Relaxed crystal structures

Pt5P2 (C2/c), relaxed in r2SCAN:
{"group": "C2/c", "cell": {"a": 10.874, "b": 5.41, "c": 7.465, "beta": 99.64}, "sites": [["Pt", "4e", 0, 0.1109, 0.25], ["Pt", "8f", 0.1189, 0.2744, 0.9687], ["Pt", "8f", 0.1442, 0.2254, 0.5961], ["P", "8f", 0.1586, 0.4058, 0.2768]]}

SrAcPt2P2 (P21), relaxed in r2SCAN:
{"group": "P2_1", "cell": {"a": 6.434, "b": 6.461, "c": 6.458, "beta": 89.13}, "sites": [["Sr", "2a", 0.0955, 0.1, 0.8491], ["Ac", "2a", 0.3994, 0.9062, 0.3451], ["Pt", "2a", 0.4073, 0.4149, 0.1564], ["Pt", "2a", 0.0933, 0.6013, 0.6579], ["P", "2a", 0.8202, 0.8256, 0.5659], ["P", "2a", 0.6811, 0.1858, 0.0722]]}

CaPaPt2P2 (P-3m1), relaxed in r2SCAN:
{"group": "P-3m1", "cell": {"a": 4.132, "c": 7.961}, "sites": [["Ca", "1a", 0, 0, 0], ["Pa", "1b", 0, 0, 0.5], ["Pt", "2d", "1/3", "2/3", 0.28], ["P", "2d", "1/3", "2/3", 0.7573]]}

CaPaPt2P2 (P-3m1), relaxed in PBEsol:
{"group": "P-3m1", "cell": {"a": 4.106, "c": 7.829}, "sites": [["Ca", "1a", 0, 0, 0], ["Pa", "1b", 0, 0, 0.5], ["Pt", "2d", "1/3", "2/3", 0.2798], ["P", "2d", "1/3", "2/3", 0.7544]]}

AcPaPt2P2 (P-3m1), relaxed in r2SCAN:
{"group": "P-3m1", "cell": {"a": 4.172, "c": 8.366}, "sites": [["Ac", "1a", 0, 0, 0], ["Pa", "1b", 0, 0, 0.5], ["Pt", "2d", "1/3", "2/3", 0.2936], ["P", "2d", "1/3", "2/3", 0.749]]}

PaPtP (P63/mmc), relaxed in PBEsol:
{"group": "P6_3/mmc", "cell": {"a": 4.074, "c": 7.762}, "sites": [["Pa", "2a", 0, 0, 0], ["Pt", "2c", "1/3", "2/3", 0.25], ["P", "2d", "1/3", "2/3", 0.75]]}

PaPtP (P63/mmc), relaxed in r2SCAN:
{"group": "P6_3/mmc", "cell": {"a": 4.09, "c": 7.915}, "sites": [["Pa", "2a", 0, 0, 0], ["Pt", "2c", "1/3", "2/3", 0.25], ["P", "2d", "1/3", "2/3", 0.75]]}

AcPa2Pt3P3 (P-6m2), relaxed in r2SCAN:
{"group": "P-6m2", "cell": {"a": 4.147, "c": 12.273}, "sites": [["Ac", "1a", 0, 0, 0], ["Pa", "2g", 0, 0, 0.3389], ["Pt", "2h", "1/3", "2/3", 0.1995], ["Pt", "1f", "2/3", "1/3", 0.5], ["P", "2i", "2/3", "1/3", 0.1733], ["P", "1d", "1/3", "2/3", 0.5]]}

PaPtP (P63/mmc), relaxed in PBEsol:
{"group": "P6_3/mmc", "cell": {"a": 4.073, "c": 15.476}, "sites": [["Pa", "2a", 0, 0, 0], ["Pa", "2b", 0, 0, 0.25], ["Pt", "4f", "1/3", "2/3", 0.1243], ["P", "4f", "1/3", "2/3", 0.6251]]}

PaPtP (P-6m2), relaxed in PBEsol:
{"group": "P-6m2", "cell": {"a": 4.081, "c": 3.839}, "sites": [["Pa", "1a", 0, 0, 0], ["Pt", "1d", "1/3", "2/3", 0.5], ["P", "1f", "2/3", "1/3", 0.5]]}

SrPa2Pt3P3 (P-6m2), relaxed in PBEsol:
{"group": "P-6m2", "cell": {"a": 4.134, "c": 11.828}, "sites": [["Sr", "1a", 0, 0, 0], ["Pa", "2g", 0, 0, 0.3392], ["Pt", "2h", "1/3", "2/3", 0.1912], ["Pt", "1d", "1/3", "2/3", 0.5], ["P", "2i", "2/3", "1/3", 0.1842], ["P", "1f", "2/3", "1/3", 0.5]]}

SrPa2Pt3P3 (P-6m2), relaxed in r2SCAN:
{"group": "P-6m2", "cell": {"a": 4.155, "c": 12.038}, "sites": [["Sr", "1a", 0, 0, 0], ["Pa", "2g", 0, 0, 0.3385], ["Pt", "2h", "1/3", "2/3", 0.1927], ["Pt", "1d", "1/3", "2/3", 0.5], ["P", "2i", "2/3", "1/3", 0.1815], ["P", "1f", "2/3", "1/3", 0.5]]}
